Relaxed point defects in CaCu4P2 (P42/mnm)

Each is one defect in a periodic cell, named by the atoms that it adds and removes. Nearby atoms may have rearranged, and its site needn't be the most stable one. Unless it was free, the lattice is the bulk crystal's, which may come from another functional.

One interstitial Se atom (Ca12Cu48P24Se), relaxed in r2SCAN with the lattice free:
85
Lattice="-7.3494 -7.325 0 -7.3633 7.3389 0 0 0 -11.3985" pbc="T T T"
Ca -3.601 -3.567 -9.569
Cu -6.706 -4.881 -9.463
Cu -8.069 -2.53 -9.462
Cu -9.876 -0.686 -9.468
Cu -4.995 0.54 -9.481
Cu -12.245 0.629 -9.479
Ca -3.716 3.617 -9.464
P -8.917 -5.602 -9.428
P -5.894 -1.685 -9.414
P -13.002 -1.584 -9.444
P -9.025 1.49 -9.412
Cu -6.777 2.349 -9.448
Cu -2.486 -0.404 -9.265
Cu -7.771 4.882 -9.131
Ca -7.318 -7.292 -7.568
Cu -8.572 -4.249 -7.551
Cu -6.109 -3.093 -7.568
P -9.453 -2.071 -7.552
P -2.086 -2.033 -7.609
Cu -11.64 -1.224 -7.569
Cu -4.329 -1.191 -7.577
Ca -7.405 -0.051 -7.565
Cu -10.453 1.231 -7.569
P -5.313 2.004 -7.584
P -12.624 2.075 -7.596
Cu -8.572 3.032 -7.575
Cu -3.09 1.237 -7.514
Cu -6.093 4.217 -7.494
P -8.934 -5.704 -5.705
Cu -6.708 -4.857 -5.705
Cu -7.98 -2.481 -5.705
P -13.088 -1.585 -5.705
P -5.759 -1.636 -5.705
Cu -9.857 -0.605 -5.705
Cu -2.442 -0.606 -5.705
Cu -12.236 0.63 -5.705
Cu -4.927 0.57 -5.705
P -8.989 1.609 -5.705
Cu -6.773 2.412 -5.705
Ca -3.689 3.645 -5.705
Ca -11.023 3.69 -5.705
Cu -7.969 4.883 -5.705
Cu -8.572 -4.249 -3.859
P -9.453 -2.071 -3.857
Cu -3.09 1.237 -3.895
Cu -6.093 4.217 -3.915
Ca -7.318 -7.292 -3.841
Cu -6.109 -3.093 -3.841
P -2.086 -2.033 -3.8
Cu -11.64 -1.224 -3.84
Cu -4.329 -1.191 -3.832
Ca -7.405 -0.051 -3.844
Cu -10.453 1.231 -3.84
P -5.313 2.004 -3.825
P -12.624 2.075 -3.813
Cu -8.572 3.032 -3.834
Cu -7.771 4.882 -2.278
Cu -2.486 -0.404 -2.144
P -8.917 -5.602 -1.981
P -5.894 -1.685 -1.995
P -13.002 -1.584 -1.965
P -9.025 1.49 -1.997
Cu -6.777 2.349 -1.961
Cu -6.706 -4.881 -1.946
Cu -8.069 -2.53 -1.947
Cu -9.876 -0.686 -1.941
Cu -4.995 0.54 -1.928
Cu -12.245 0.629 -1.93
Ca -3.716 3.617 -1.945
Ca -3.601 -3.567 -1.84
Cu -8.654 -4.31 -0.005
Cu -6.352 -3.233 -0.005
P -9.489 -2.112 -0.005
Cu -4.91 -1.348 -0.005
Cu -11.671 -1.231 -0.005
P -2.794 -1.077 -0.005
Ca -7.458 -0.16 -0.005
Ca -0.026 0.003 -0.005
Cu -10.538 1.077 -0.005
Cu -3.099 1.263 -0.005
P -12.643 2.049 -0.005
P -5.363 1.971 -0.005
Cu -8.499 2.361 -0.005
Cu -5.965 4.218 -0.005
Se -8.513 4.635 -0.005
